Relaxed crystal structures

AgBiRuO4 (P4/nmm), relaxed in r2SCAN+rVV10:
{"group": "P4/nmm", "origin": 2, "cell": {"a": 3.41, "c": 15.166}, "sites": [["Ag", "2c", 0.25, 0.25, 0.4501], ["Bi", "2c", 0.25, 0.25, 0.7441], ["Ru", "2c", 0.25, 0.25, 0.0805], ["O", "2a", 0.75, 0.25, 0], ["O", "2c", 0.25, 0.25, 0.304], ["O", "4f", 0.75, 0.25, 0.1543]]}

AgBiRuO4 (Pnma), relaxed in r2SCAN+rVV10:
{"group": "Pbnm", "cell": {"a": 5.988, "b": 9.597, "c": 6.325}, "sites": [["Ru", "4a", 0, 0, 0], ["Bi", "4c", 0.008, 0.3051, 0.25], ["Ag", "4c", 0.0256, 0.3618, 0.75], ["O", "4c", 0.1743, 0.0746, 0.25], ["O", "4c", 0.1775, 0.0723, 0.75], ["O", "8d", 0.3341, 0.3236, -0.0122]]}

AgBiRuO4 (Pmna), relaxed in r2SCAN+rVV10:
{"group": "Pmna", "cell": {"a": 7.349, "b": 9.298, "c": 5.911}, "sites": [["Ag", "4e", 0.2039, 0, 0], ["Bi", "4h", 0, 0.3367, 0.209], ["Ru", "4g", 0.25, 0.6467, 0.25], ["O", "4f", 0.1795, 0.5, 0], ["O", "4h", 0, 0.3612, 0.6698], ["O", "8i", 0.2053, 0.2215, 0.0067]]}

AgBiRuO4 (P1), relaxed in r2SCAN+rVV10:
{"group": "P1", "cell": {"a": 7.335, "b": 7.336, "c": 17.758, "alpha": 89.87, "beta": 89.93, "gamma": 60.03}, "sites": [["Ag", "1a", 0, 0, 0], ["Ag", "1a", 0.0395, 0.762, 0.3248], ["Ag", "1a", 0.1937, 0.0407, 0.3244], ["Ag", "1a", 0.3312, 0.3337, 0.3383], ["Ag", "1a", 0.4692, 0.6242, 0.3524], ["Ag", "1a", 0.6229, 0.9028, 0.3506], ["Ag", "1a", 0.6671, 0.6697, 0.6765], ["Ag", "1a", 0.7604, 0.1946, 0.3241], ["Ag", "1a", 0.9022, 0.47, 0.3531], ["Bi", "1a", 0.0038, 0.532, 0.5181], ["Bi", "1a", 0.139, 0.1947, 0.1605], ["Bi", "1a", 0.2019, 0.6588, 0.1581], ["Bi", "1a", 0.3385, 0.8169, 0.8404], ["Bi", "1a", 0.4661, 0.0029, 0.514], ["Bi", "1a", 0.5272, 0.4681, 0.5202], ["Bi", "1a", 0.663, 0.1324, 0.1583], ["Bi", "1a", 0.8268, 0.8337, 0.8436], ["Bi", "1a", 0.8501, 0.3224, 0.8308], ["Ru", "1a", 0.0012, 0.0006, 0.505], ["Ru", "1a", 0.1681, 0.163, 0.6749], ["Ru", "1a", 0.1694, 0.6668, 0.6764], ["Ru", "1a", 0.3337, 0.332, 0.8384], ["Ru", "1a", 0.4966, 0.9937, 0.0011], ["Ru", "1a", 0.5066, 0.4916, 0.0007], ["Ru", "1a", 0.6684, 0.661, 0.1719], ["Ru", "1a", 0.6703, 0.1564, 0.6758], ["Ru", "1a", 0.9981, 0.4966, 0.0014], ["O", "1a", 0.0012, 0.9992, 0.1211], ["O", "1a", 0.0056, 0.9937, 0.8801], ["O", "1a", 0.0656, 0.4685, 0.8939], ["O", "1a", 0.0827, 0.4585, 0.6473], ["O", "1a", 0.1388, 0.7266, 0.5657], ["O", "1a", 0.1405, 0.1274, 0.5659], ["O", "1a", 0.1901, 0.2037, 0.7834], ["O", "1a", 0.204, 0.2048, 0.0317], ["O", "1a", 0.2066, 0.599, 0.7826], ["O", "1a", 0.2081, 0.5867, 0.0295], ["O", "1a", 0.2531, 0.8743, 0.7001], ["O", "1a", 0.2626, 0.8923, 0.4503], ["O", "1a", 0.3239, 0.3406, 0.4547], ["O", "1a", 0.3367, 0.3316, 0.2219], ["O", "1a", 0.4065, 0.7667, 0.2253], ["O", "1a", 0.4152, 0.7874, 0.9741], ["O", "1a", 0.4615, 0.0768, 0.6456], ["O", "1a", 0.4623, 0.4682, 0.8944], ["O", "1a", 0.4667, 0.4572, 0.647], ["O", "1a", 0.4694, 0.0588, 0.8935], ["O", "1a", 0.531, 0.9297, 0.1108], ["O", "1a", 0.5325, 0.5261, 0.111], ["O", "1a", 0.5872, 0.1974, 0.0299], ["O", "1a", 0.599, 0.189, 0.7823], ["O", "1a", 0.6598, 0.6708, 0.5554], ["O", "1a", 0.6722, 0.6617, 0.7963], ["O", "1a", 0.7393, 0.134, 0.5675], ["O", "1a", 0.7732, 0.8145, 0.2261], ["O", "1a", 0.7943, 0.4127, 0.9806], ["O", "1a", 0.794, 0.794, 0.9739], ["O", "1a", 0.8208, 0.4038, 0.2275], ["O", "1a", 0.8487, 0.255, 0.4497], ["O", "1a", 0.8693, 0.2557, 0.7038], ["O", "1a", 0.8782, 0.8692, 0.6998], ["O", "1a", 0.8972, 0.8452, 0.4513], ["O", "1a", 0.9338, 0.5266, 0.1107]]}

AgBiRuO4 (P-1), relaxed in r2SCAN+rVV10:
{"group": "P-1", "cell": {"a": 5.296, "b": 4.873, "c": 35.234, "alpha": 86.12, "beta": 91.42, "gamma": 90}, "sites": [["Ru", "1a", 0, 0, 0], ["Ru", "1e", 0.5, 0.5, 0], ["Ru", "2i", 0.7136, 0.422, 0.1606], ["Ru", "2i", 0.213, -0.0788, 0.1607], ["Ru", "2i", 0.4211, -0.1697, 0.3224], ["Ru", "2i", 0.9141, 0.3453, 0.3212], ["Bi", "2i", 0.6062, -0.0396, 0.0803], ["Bi", "2i", 0.1065, 0.4615, 0.0802], ["Bi", "2i", 0.3198, 0.374, 0.2412], ["Bi", "2i", 0.8136, -0.1171, 0.2404], ["Bi", "2i", 0.9979, -0.1544, 0.3855], ["Ag", "2i", 0.4499, 0.2637, 0.3994], ["Ag", "2i", 0.5558, 0.7661, 0.4417], ["Ag", "2i", 1.0771, 0.7563, 0.4784], ["Ag", "2i", 0.8986, 0.2773, 0.4438], ["Ag", "2i", 0.4018, 0.2534, 0.4793], ["O", "2i", 0.2984, 0.1866, 0.0192], ["O", "2i", 0.7985, 0.2946, 0.0192], ["O", "2i", 0.9507, 0.8223, 0.0495], ["O", "2i", 0.4507, 0.6295, 0.0495], ["O", "2i", 0.7622, 0.5997, 0.1113], ["O", "2i", 0.2631, 0.7905, 0.1114], ["O", "2i", 0.4149, 0.2342, 0.1417], ["O", "2i", 0.9146, 0.1265, 0.1415], ["O", "2i", 1.0109, 0.6079, 0.1799], ["O", "2i", 0.5124, 0.7162, 0.1804], ["O", "2i", 0.6628, 0.243, 0.2105], ["O", "2i", 0.1611, 0.0516, 0.2101], ["O", "2i", 0.4727, 0.0099, 0.272], ["O", "2i", 0.9736, 0.2139, 0.2724], ["O", "2i", 0.115, 0.6578, 0.3068], ["O", "2i", 0.6146, 0.5334, 0.3031], ["O", "2i", 0.7299, 0.0106, 0.3395], ["O", "2i", 0.2134, 0.1317, 0.3429], ["O", "2i", 0.3779, 0.692, 0.376], ["O", "2i", 0.8735, 0.4442, 0.3741]]}

AgBiRuO4 (P-1), relaxed in r2SCAN+rVV10:
{"group": "P-1", "cell": {"a": 5.724, "b": 6.818, "c": 5.238, "alpha": 82.03, "beta": 97.38, "gamma": 111.92}, "sites": [["Ru", "2i", 0.0224, 0.1212, 0.2318], ["Bi", "2i", 0.4458, 0.7512, 0.3155], ["Ag", "2i", 0.1607, 0.4751, 0.7355], ["O", "2i", 0.1954, 0.9549, 0.4634], ["O", "2i", 0.7796, 0.8548, 0.0708], ["O", "2i", 0.2758, 0.3848, 0.3799], ["O", "2i", 0.8223, 0.2745, 0.0425]]}

AgBiRuO4 (P1), relaxed in r2SCAN+rVV10:
{"group": "P1", "cell": {"a": 5.354, "b": 4.776, "c": 36.267, "alpha": 89.46, "beta": 90.82, "gamma": 90.06}, "sites": [["Ru", "1a", 0, 0, 0], ["Ru", "1a", 0.5004, 0.5048, -0.0002], ["Ru", "1a", 0.7229, 0.4786, 0.1572], ["Ru", "1a", 0.2229, 0.0038, 0.1572], ["Ru", "1a", 0.0076, 0.4989, 0.2242], ["Ru", "1a", 0.5077, -0.0264, 0.2242], ["Ru", "1a", 0.7314, -0.0247, 0.3816], ["Ru", "1a", 0.2314, 0.4751, 0.3815], ["Ru", "1a", 0.4473, 0.4668, 0.538], ["Ru", "1a", 0.9469, -0.0384, 0.5382], ["Bi", "1a", 0.401, 0.0311, 0.9199], ["Bi", "1a", 0.9135, 0.4991, 0.9214], ["Bi", "1a", 0.6095, -0.0059, 0.0789], ["Bi", "1a", 0.1098, 0.4989, 0.0789], ["Bi", "1a", 0.6206, 0.478, 0.3025], ["Bi", "1a", 0.1203, -0.0165, 0.3025], ["Bi", "1a", 0.3384, -0.0279, 0.4595], ["Bi", "1a", 0.8388, 0.4679, 0.4595], ["Bi", "1a", 1.0462, 0.4353, 0.6182], ["Bi", "1a", 0.5339, -0.032, 0.6168], ["Ag", "1a", -0.0643, 0.9657, 0.6921], ["Ag", "1a", 0.5904, 0.4965, 0.6976], ["Ag", "1a", 0.4092, -0.0148, 0.7282], ["Ag", "1a", 0.0924, 0.4833, 0.7323], ["Ag", "1a", -0.1156, -0.02, 0.7664], ["Ag", "1a", 0.5641, 0.4869, 0.7719], ["Ag", "1a", 0.3561, -0.0163, 0.806], ["Ag", "1a", 0.0391, 0.4817, 0.8101], ["Ag", "1a", -0.1418, -0.0297, 0.8407], ["Ag", "1a", 0.5123, 0.5016, 0.8462], ["O", "1a", 0.2168, 0.343, 0.8861], ["O", "1a", 0.7154, 0.1996, 0.8871], ["O", "1a", 0.0479, 0.1511, 0.9503], ["O", "1a", 0.5499, 0.3613, 0.9506], ["O", "1a", 0.7065, 0.809, 0.9813], ["O", "1a", 0.2049, 0.6979, 0.9809], ["O", "1a", 0.295, 0.1977, 0.0174], ["O", "1a", 0.7952, 0.3051, 0.0176], ["O", "1a", 0.9531, 0.8435, 0.0479], ["O", "1a", 0.4522, 0.6553, 0.0478], ["O", "1a", 0.768, 0.6467, 0.1085], ["O", "1a", 0.2679, 0.8423, 0.1086], ["O", "1a", 0.4306, 0.2947, 0.1377], ["O", "1a", 0.9307, 0.1904, 0.1377], ["O", "1a", 0.0254, 0.6885, 0.1755], ["O", "1a", 0.5253, 0.7911, 0.1755], ["O", "1a", 0.7051, 0.2889, 0.2058], ["O", "1a", 0.2052, 0.1863, 0.2058], ["O", "1a", 0.3, 0.6825, 0.2436], ["O", "1a", 0.7999, 0.7872, 0.2436], ["O", "1a", 0.963, 0.3313, 0.2728], ["O", "1a", 0.4631, 0.1343, 0.2728], ["O", "1a", 0.7795, 0.1365, 0.3337], ["O", "1a", 0.2793, 0.3206, 0.3337], ["O", "1a", 0.4392, 0.7777, 0.3632], ["O", "1a", 0.9391, 0.6753, 0.3633], ["O", "1a", 1.0249, 0.1718, 0.4009], ["O", "1a", 0.5248, 0.2758, 0.4008], ["O", "1a", 0.6819, 0.8173, 0.43], ["O", "1a", 0.1821, 0.6265, 0.43], ["O", "1a", 0.4942, 0.6217, 0.4901], ["O", "1a", 0.9951, 0.8128, 0.4901], ["O", "1a", 0.1515, 0.2696, 0.5206], ["O", "1a", 0.6514, 0.1609, 0.5204], ["O", "1a", 0.741, 0.6573, 0.5566], ["O", "1a", 0.2425, 0.769, 0.557], ["O", "1a", 0.3993, 0.3156, 0.5877], ["O", "1a", 0.8972, 0.1053, 0.5874], ["O", "1a", 0.2301, 0.1234, 0.6519], ["O", "1a", 0.7318, 0.2674, 0.651]]}

AgBiRuO4 (P-1), relaxed in r2SCAN+rVV10:
{"group": "P-1", "cell": {"a": 5.579, "b": 4.72, "c": 14.354, "alpha": 94.01, "beta": 91.88, "gamma": 90.04}, "sites": [["Ru", "2i", 0.1185, 0.0314, 0.0781], ["Ru", "2i", 0.6151, 0.5003, 0.0785], ["Bi", "2i", 0.7668, 1.0567, 0.2719], ["Bi", "2i", 0.2706, 0.5915, 0.2841], ["Ag", "1b", 0, 0, 0.5], ["Ag", "1f", 0.5, 0, 0.5], ["Ag", "2i", 0.2774, 0.511, 0.5451], ["O", "2i", 0.8586, 0.7588, 0.0342], ["O", "2i", 0.3606, 0.7557, 0.035], ["O", "2i", 0.3757, 0.269, 0.135], ["O", "2i", 0.8749, 0.2854, 0.1322], ["O", "2i", 0.0934, 0.8791, 0.2022], ["O", "2i", 0.5989, 0.6988, 0.2045], ["O", "2i", 0.9442, 0.77, 0.3704], ["O", "2i", 0.4379, 0.9559, 0.358]]}

AgBiRuO4 (Pnma), relaxed in r2SCAN+rVV10:
{"group": "Pnam", "cell": {"a": 6.158, "b": 9.369, "c": 6.287}, "sites": [["Ru", "4a", 0, 0, 0], ["Bi", "4c", 0.0825, 0.327, 0.25], ["Ag", "4c", 0.0259, 0.3371, 0.75], ["O", "4c", 0.1629, 0.0894, 0.25], ["O", "4c", 0.1873, 0.0564, 0.75], ["O", "8d", 0.3338, 0.3211, -0.0018]]}

AgBiRuO4 (P21), relaxed in r2SCAN+rVV10:
{"group": "P2_1", "cell": {"a": 5.365, "b": 4.822, "c": 28.438, "beta": 90.96}, "sites": [["Ag", "2a", 0.0169, 0, 0.4266], ["Ag", "2a", 0.1059, 0.047, 0.5216], ["Ag", "2a", 0.3958, 0.5827, 0.4327], ["Ag", "2a", 0.4363, 0.5633, 0.5286], ["Bi", "2a", 0.0479, 0.5399, 0.1387], ["Bi", "2a", 0.1245, 0.016, 0.659], ["Bi", "2a", 0.386, 0.0472, 0.3368], ["Bi", "2a", 0.4516, 0.5366, 0.8623], ["Ru", "2a", 0.0474, 0.5359, 0.7605], ["Ru", "2a", 0.1411, 0.0496, 0.0399], ["Ru", "2a", 0.3582, 0.0245, 0.96], ["Ru", "2a", 0.4533, 0.5436, 0.2393], ["O", "2a", 0.0096, 0.1746, 0.3037], ["O", "2a", 0.0723, 0.2475, 0.9806], ["O", "2a", 0.1028, 0.3803, 0.8209], ["O", "2a", 0.1432, 0.7377, 0.9335], ["O", "2a", 0.1656, 0.7372, 0.2644], ["O", "2a", 0.1863, 0.3319, 0.383], ["O", "2a", 0.1958, 0.8884, 0.1024], ["O", "2a", 0.2416, 0.2399, 0.2186], ["O", "2a", 0.2577, 0.8402, 0.7816], ["O", "2a", 0.305, 0.1835, 0.8975], ["O", "2a", 0.3182, 0.7318, 0.6116], ["O", "2a", 0.3375, 0.3448, 0.7357], ["O", "2a", 0.3596, 0.3329, 0.0666], ["O", "2a", 0.3967, 0.6979, 0.1791], ["O", "2a", 0.4279, 0.8295, 0.0193], ["O", "2a", 0.4876, 0.9018, 0.6962]]}
